Relaxed structures from a DFT study of the aqueous equilibrium [TiO(OH)4]²⁻ + C4H6O6 ⇌ [Ti(C4H3O6)(OH)3(H2O)]²⁻ + H2O; ligand, in any protonation state: L-tartrate

They can include metastable forms and fragments. Learned potentials proposed many of the starting structures.

A dissolved species (4 C, 8 H, 10 O and 1 Ti atoms, charge -2, singlet), relaxed in B3LYP-D4 in a continuum of water:
23
pbc="F F F"
Ti 1.761 -0.611 -0.06
O -0.147 3.018 -0.693
C 0.249 1.896 -0.348
O 1.277 1.295 -0.835
C -0.47 1.086 0.745
O 0.225 -0.104 0.946
C -1.944 0.844 0.388
O -2.064 0.102 -0.824
C -2.687 0.091 1.518
O -2.692 0.608 2.66
O -3.246 -0.987 1.174
H -0.464 1.711 1.659
H -2.43 1.828 0.269
O 0.197 -1.131 -1.714
O 2.974 -0.087 1.266
O 3.006 -0.616 -1.487
O 1.732 -2.445 0.318
H -2.647 -0.649 -0.571
H 0.031 -2.075 -1.854
H -0.671 -0.743 -1.435
H 3.912 -0.101 1.021
H 3.024 0.129 -2.104
H 1.075 -3.058 -0.04

A dissolved species (4 C, 6 H, 9 O and 1 Ti atoms, charge -2, singlet), relaxed in B3LYP-D4 in a continuum of water:
20
pbc="F F F"
Ti 1.19 -0.786 -0.946
O 1.552 0.734 0.534
C 0.706 0.769 1.502
O 0.728 1.581 2.44
C -0.393 -0.298 1.369
O 0.086 -1.309 0.536
C -1.675 0.299 0.736
O -2.353 1.147 1.64
C -1.401 1.027 -0.593
O -0.525 0.541 -1.377
O -2.078 2.049 -0.828
H -0.658 -0.682 2.369
H -2.309 -0.572 0.48
O 2.606 -1.926 -0.493
O 0.457 -1.883 -2.289
O 2.216 0.377 -2.024
H -2.671 1.9 1.106
H 2.436 -2.603 0.18
H -0.39 -1.606 -2.668
H 2.474 1.242 -1.675

A dissolved species (4 C, 6 H, 9 O and 1 Ti atoms, charge -2, singlet), relaxed in B3LYP-D4 in a continuum of water:
20
pbc="F F F"
Ti 1.957 0.24 0.018
O 0.651 -0.163 1.668
C -0.552 -0.592 1.583
O -1.319 -0.754 2.546
C -1.062 -0.873 0.157
O 0.011 -1.239 -0.704
C -1.721 0.376 -0.461
O -3.027 0.533 0.047
C -0.914 1.678 -0.28
O 0.352 1.619 -0.385
O -1.566 2.72 -0.079
H -1.82 -1.67 0.192
H -1.748 0.191 -1.553
O 2.413 0.41 -1.84
O 3.022 1.294 0.753
O 2.73 -1.495 0.308
H -3.149 1.496 0.16
H 1.868 -0.112 -2.449
H 0.311 -2.136 -0.483
H 3.562 -1.523 0.801

A dissolved species (4 C, 8 H, 10 O and 1 Ti atoms, charge -2, singlet), relaxed in B3LYP-D4 in a continuum of water:
23
pbc="F F F"
Ti -0.642 2.358 0.973
O 0.642 1.076 -0.205
C 1.252 0.012 0.157
O 1.856 -0.138 1.235
C 1.135 -1.163 -0.82
O 0.746 -0.718 -2.106
C 0.122 -2.175 -0.245
O -1.139 -1.559 -0.018
C -0.055 -3.378 -1.203
O -1.218 -3.543 -1.661
O 0.955 -4.082 -1.442
H 2.112 -1.664 -0.892
H 0.524 -2.556 0.709
O -0.207 3.584 -0.388
O -1.907 1.051 0.708
O 0.553 2.042 2.353
O -1.737 3.56 1.863
H 0.302 0.139 -1.974
H -1.752 -2.038 -0.617
H 0.42 3.256 -1.051
H -1.645 0.147 0.421
H 1.181 1.308 2.157
H -1.498 4.481 2.047

A dissolved species (4 C, 8 H, 10 O and 1 Ti atoms, charge -2, singlet), relaxed in B3LYP-D4 in a continuum of water:
23
pbc="F F F"
Ti -1.841 -0.261 -0.145
O -0.532 -1.177 -1.528
C 0.67 -1.425 -1.141
O 1.539 -1.974 -1.833
C 0.949 -0.981 0.306
O -0.221 -0.448 0.841
C 2.12 0.011 0.372
O 1.838 1.192 -0.375
C 2.449 0.403 1.833
O 2.73 -0.516 2.637
O 2.42 1.641 2.081
H 1.267 -1.884 0.86
H 3.012 -0.488 -0.046
O -2.668 1 0.965
O -2.621 -1.804 0.571
O -0.762 1.577 -1.092
O -2.978 -0.134 -1.653
H 1.999 1.913 0.274
H -2.373 1.919 1.041
H -3.454 -2.092 0.168
H -1.071 2.44 -0.78
H 0.194 1.524 -0.838
H -2.665 -0.436 -2.518

A dissolved species (4 C, 6 H, 9 O and 1 Ti atoms, charge -2, singlet), relaxed in B3LYP-D4 in a continuum of water:
20
pbc="F F F"
Ti 0.799 -1.482 1.204
O 0.338 -1.527 -0.866
C 0.27 -0.4 -1.488
O -0.055 -0.264 -2.675
C 0.635 0.798 -0.599
O 1.015 0.312 0.655
C -0.509 1.847 -0.486
O -0.458 2.734 -1.588
C -1.933 1.247 -0.375
O -2.746 1.601 -1.267
O -2.195 0.479 0.59
H 1.477 1.331 -1.078
H -0.312 2.4 0.449
O 1.452 -3.214 0.819
O -0.919 -1.554 1.8
O 1.802 -1.299 2.764
H -1.35 2.671 -1.99
H 1.37 -3.524 -0.095
H -1.45 -0.796 1.429
H 2.769 -1.359 2.798

A dissolved species (4 C, 6 H, 9 O and 1 Ti atoms, charge -2, singlet), relaxed in B3LYP-D4 in a continuum of water:
20
pbc="F F F"
Ti 1.42 0.265 0.541
O -0.298 -0.298 1.739
C -1.16 -1.033 1.135
O -2.226 -1.438 1.626
C -0.762 -1.35 -0.318
O 0.617 -1.174 -0.434
C -1.465 -0.395 -1.314
O -2.842 -0.687 -1.431
C -1.251 1.091 -0.971
O -0.118 1.447 -0.512
O -2.206 1.865 -1.188
H -1.065 -2.382 -0.567
H -0.956 -0.558 -2.284
O 2.582 0.984 -0.748
O 2.654 -0.852 1.392
O 1.447 1.684 1.82
H -3.289 0.179 -1.491
H 3.523 0.768 -0.668
H 3.25 -0.449 2.041
H 2.144 2.332 1.634

A dissolved species with 12 outer waters (4 C, 30 H, 21 O and 1 Ti atoms, charge -2, singlet), relaxed in B3LYP-D4 in a continuum of water:
56
pbc="F F F"
Ti 0.53 -0.345 0.489
O 0.799 1.285 1.892
C -0.127 1.401 2.773
O -0.171 2.292 3.638
C -1.224 0.336 2.629
O -0.696 -0.729 1.905
C -2.449 0.899 1.862
O -3.186 1.804 2.654
C -2.07 1.534 0.515
O -1.132 1.004 -0.16
O -2.729 2.533 0.154
H -1.57 0.023 3.629
H -3.065 0.014 1.613
O 1.915 -1.431 1.087
O -0.157 -1.571 -0.774
O 1.604 0.734 -0.617
H -3.485 2.51 2.052
H 1.695 -2.242 1.609
H -0.982 -1.41 -1.288
H 1.799 1.67 -0.398
O 1.571 0.331 -3.278
H 1.614 -0.645 -3.308
H 1.658 0.518 -2.305
O -2.368 -1.168 -2.424
H -2.313 -1.8 -3.156
H -1.98 -0.33 -2.775
O 1.294 -5.159 -2.044
H 1.457 -4.226 -2.337
H 0.794 -5.567 -2.767
O 2.01 3.308 0.432
H 1.344 3.921 0.041
H 1.539 2.805 1.13
O 0.243 5.084 -0.751
H -0.466 4.642 -1.287
H 0.727 5.638 -1.381
O -1.052 1.21 -2.891
H -0.149 0.911 -3.153
H -1.031 1.194 -1.903
O -1.792 3.832 -2.073
H -1.454 3.08 -2.6
H -2.18 3.383 -1.28
O -0.296 -4.184 0.059
H -0.29 -3.236 -0.226
H 0.222 -4.639 -0.642
O 1.168 -3.787 2.311
H 1.893 -4.428 2.356
H 0.644 -4.042 1.505
O 1.69 -2.494 -2.558
H 0.986 -2.174 -1.936
H 2.515 -2.364 -2.032
O -1.874 2.181 5.794
H -1.294 2.379 6.544
H -1.279 2.204 5.006
O 3.778 -2.031 -0.786
H 4.229 -2.839 -0.498
H 3.14 -1.818 -0.055

A dissolved species with 12 outer waters (4 C, 30 H, 21 O and 1 Ti atoms, charge -2, singlet), relaxed in B3LYP-D4 in a continuum of water:
56
pbc="F F F"
Ti 0.439 -0.214 -0.607
O 1.371 1.108 0.811
C 0.744 1.235 1.917
O 1.012 2.078 2.794
C -0.449 0.276 2.056
O -0.297 -0.744 1.114
C -1.788 1.001 1.773
O -2.13 1.892 2.816
C -1.794 1.726 0.42
O -1.153 1.201 -0.544
O -2.442 2.789 0.338
H -0.487 -0.121 3.084
H -2.547 0.2 1.693
O 1.985 -1.31 -0.602
O -0.589 -1.336 -1.654
O 1.094 1.042 -1.916
H -2.541 2.669 2.392
H 1.868 -2.175 -1.049
H -1.213 -0.995 -2.347
H 1.999 0.84 -2.225
O 0.275 -4.93 0.475
H 0.478 -4.227 1.143
H 0.504 -4.524 -0.39
O 0.772 -2.933 2.298
H 0.323 -2.162 1.865
H 1.722 -2.699 2.218
O 0.879 -3.589 -1.889
H 0.218 -2.855 -1.97
H 1.027 -3.923 -2.786
O 1.213 3.739 -1.299
H 1.426 3.879 -0.349
H 1.201 2.761 -1.437
O -2.266 -0.222 -3.478
H -1.768 0.628 -3.621
H -2.283 -0.655 -4.345
O 1.86 4.304 1.383
H 1.608 3.531 1.945
H 1.301 5.03 1.697
O -1.44 4.142 -1.944
H -0.488 4.102 -1.682
H -1.896 3.691 -1.199
O 3.812 0.019 -2.18
H 3.271 -0.556 -1.587
H 3.974 -0.52 -2.967
O -2.45 -5.236 0.46
H -1.463 -5.146 0.472
H -2.612 -6.176 0.623
O -0.735 2.01 -3.693
H -1.103 2.758 -3.171
H -0.023 1.653 -3.103
O 3.315 -1.886 1.695
H 4.021 -2.507 1.464
H 2.894 -1.642 0.831
O -3.762 0.661 4.695
H -3.185 1.134 4.053
H -3.704 1.187 5.507

A dissolved species with 12 outer waters (4 C, 32 H, 22 O and 1 Ti atoms, charge -2, singlet), relaxed in B3LYP-D4 in a continuum of water:
59
pbc="F F F"
Ti 1.482 0.058 -1.026
O -0.496 3.617 -1.811
C -0.089 2.521 -1.415
O 0.927 1.891 -1.902
C -0.768 1.77 -0.256
O -0.061 0.595 -0.007
C -2.25 1.506 -0.58
O -2.376 0.645 -1.705
C -2.992 0.917 0.631
O -3 1.591 1.692
O -3.552 -0.202 0.463
H -0.742 2.445 0.618
H -2.72 2.479 -0.802
O -0.116 -0.654 -2.557
O 2.68 0.738 0.255
O 2.733 -0.034 -2.434
O 1.526 -1.731 -0.52
H -2.944 -0.093 -1.404
H -0.317 -1.608 -2.401
H -0.954 -0.187 -2.315
H 3.62 0.636 0.032
H 2.755 0.623 -3.153
H 0.902 -2.406 -0.863
O 5.08 -0.76 -1.03
H 4.331 -0.549 -1.631
H 4.686 -1.35 -0.351
O -2.01 -2.575 0.572
H -2.599 -1.817 0.381
H -1.349 -2.176 1.187
O -2.328 -0.052 3.812
H -3.032 -0.715 3.645
H -2.563 0.65 3.162
O 3.722 -2.409 0.905
H 2.911 -2.28 0.351
H 3.511 -1.872 1.692
O -0.578 -3.157 -1.61
H -0.733 -4.053 -1.945
H -1.181 -3.023 -0.827
O 2.053 2.049 -4.42
H 1.609 2.216 -3.56
H 1.494 1.347 -4.824
O -0.31 -1.039 2.162
H -0.283 -0.381 1.422
H -0.974 -0.687 2.801
O -4.458 -1.547 2.708
H -4.193 -1.058 1.89
H -4.23 -2.47 2.52
O 2.623 1.29 4.785
H 3.27 0.889 5.384
H 2.539 0.645 4.038
O 2.374 -0.467 2.696
H 1.432 -0.754 2.634
H 2.507 0.034 1.853
O 0.38 -0.065 -5.216
H 0.877 -0.806 -5.593
H 0.199 -0.332 -4.283
O -2.413 4.268 1.84
H -2.609 3.302 1.769
H -3.001 4.586 2.541

A dissolved species with 12 outer waters (4 C, 32 H, 22 O and 1 Ti atoms, charge -2, singlet), relaxed in B3LYP-D4 in a continuum of water:
59
pbc="F F F"
Ti 0.923 -0.585 -0.522
O -0.817 3.161 -0.932
C -0.431 2.016 -0.612
O 0.502 1.387 -1.204
C -1.059 1.249 0.56
O -0.401 0.024 0.67
C -2.576 1.075 0.393
O -2.889 0.325 -0.776
C -3.193 0.385 1.629
O -3.013 0.923 2.746
O -3.848 -0.67 1.391
H -0.906 1.864 1.464
H -3.026 2.079 0.322
O -0.783 -0.984 -1.94
O 2.38 -0.08 0.581
O 1.975 -0.655 -2.121
O 0.885 -2.404 -0.094
H -3.475 -0.391 -0.45
H -0.907 -1.946 -2.098
H -1.621 -0.621 -1.567
H 3.259 -0.335 0.234
H 1.862 0.037 -2.813
H 1.733 -2.898 -0.158
O 4.501 -1.107 -1.118
H 3.691 -0.88 -1.635
H 4.343 -2.045 -0.893
O 0.714 1.71 3.773
H 1.034 2.014 4.635
H 1.113 0.812 3.654
O 2.204 2.561 1.509
H 2.299 1.664 1.118
H 1.675 2.396 2.319
O 0.261 3.571 -3.473
H -0.097 3.493 -2.556
H 0.841 4.348 -3.451
O 2.089 -3.126 -3.179
H 2.045 -2.176 -2.874
H 2.549 -3.112 -4.031
O 1.708 1.276 -4.141
H 1.188 2.076 -3.886
H 1.229 0.901 -4.896
O 3.302 -3.689 -0.772
H 3.535 -4.609 -0.582
H 2.965 -3.679 -1.7
O -0.456 -3.757 -2.076
H 0.306 -3.7 -2.688
H -0.054 -3.437 -1.233
O 1.869 -0.717 3.173
H 2.713 -0.844 3.63
H 2.113 -0.523 2.23
O -4.071 -0.261 4.995
H -4.57 -0.99 4.572
H -3.669 0.192 4.214
O -5.232 -2.143 3.203
H -4.746 -1.593 2.534
H -6.17 -1.986 3.022
O -2.271 4.719 0.825
H -1.758 5.538 0.872
H -1.764 4.143 0.205
